Relaxed point defects in Sc5Rh2Al4 (Pbam)

Each is one defect in a periodic cell, named by the atoms that it adds and removes. Nearby atoms may have rearranged, and its site needn't be the most stable one. Unless it was free, the lattice is the bulk crystal's, which may come from another functional.

One Sc vacancy (Al32Rh16Sc39), relaxed in r2SCAN:
87
Lattice="-7.426 0 6.4862 -14.8521 0 0 -29.7042 -16.9531 0" pbc="T T T"
Sc -39.968 -15.595 0
Sc -32.326 -15.65 0
Sc -35.31 -13.192 0
Sc -27.922 -13.185 0
Sc -31.554 -12.235 0
Sc -24.183 -12.21 0
Sc -28.791 -9.824 0
Sc -21.361 -9.838 0
Sc -25.997 -8.472 0
Sc -18.559 -8.481 0
Sc -23.196 -7.115 0
Sc -15.765 -7.129 0
Sc -20.373 -4.743 0
Sc -13.002 -4.718 0
Sc -16.634 -3.768 0
Sc -9.247 -3.761 0
Sc -4.589 -1.358 0
Sc -12.23 -1.303 0
Sc -7.426 0 0
Al -34.942 -15.735 1.542
Al -9.614 -1.218 1.542
Al -42.463 -15.728 1.571
Al -37.638 -14.412 1.625
Rh -33.187 -13.701 1.593
Rh -25.814 -13.662 1.616
Rh -36.947 -11.76 1.621
Al -33.917 -11.023 1.6
Al -26.515 -11.005 1.609
Al -31.263 -9.697 1.627
Al -23.84 -9.689 1.614
Al -28.146 -7.256 1.627
Al -20.716 -7.264 1.614
Al -25.491 -5.93 1.6
Al -18.041 -5.948 1.609
Rh -22.461 -5.193 1.621
Rh -18.742 -3.291 1.616
Rh -11.369 -3.252 1.593
Al -6.918 -2.541 1.625
Al -16.945 -1.225 1.571
Al -30.198 -14.396 1.74
Rh -29.509 -11.743 1.652
Rh -15.048 -5.211 1.652
Al -14.358 -2.557 1.74
Sc -39.937 -15.6 3.227
Sc -35.283 -13.226 3.224
Sc -39.062 -12.198 3.23
Sc -21.359 -9.833 3.232
Sc -25.991 -8.477 3.243
Sc -18.565 -8.477 3.243
Sc -23.197 -7.12 3.232
Sc -20.347 -4.755 3.23
Sc -24.125 -3.727 3.224
Sc -19.472 -1.353 3.227
Sc -14.852 0 3.241
Sc -7.426 0 3.245
Sc -32.511 -15.6 3.259
Sc -27.857 -13.226 3.262
Sc -31.635 -12.198 3.256
Sc -28.785 -9.833 3.254
Sc -30.623 -7.12 3.254
Sc -12.921 -4.755 3.256
Sc -16.699 -3.727 3.262
Sc -12.046 -1.353 3.259
Al -37.624 -14.396 4.747
Al -21.784 -2.557 4.747
Rh -36.935 -11.743 4.834
Rh -22.474 -5.211 4.834
Al -42.368 -15.735 4.944
Al -35.037 -15.728 4.915
Al -45.064 -14.412 4.861
Rh -40.613 -13.701 4.893
Rh -33.24 -13.662 4.87
Rh -29.521 -11.76 4.865
Al -33.941 -11.005 4.877
Al -26.491 -11.023 4.886
Al -31.266 -9.689 4.872
Al -23.837 -9.697 4.859
Al -28.142 -7.264 4.872
Al -20.72 -7.256 4.859
Al -25.467 -5.948 4.877
Al -18.065 -5.93 4.886
Rh -15.035 -5.193 4.865
Rh -26.168 -3.291 4.87
Rh -18.795 -3.252 4.893
Al -14.344 -2.541 4.861
Al -17.04 -1.218 4.944
Al -9.519 -1.225 4.915
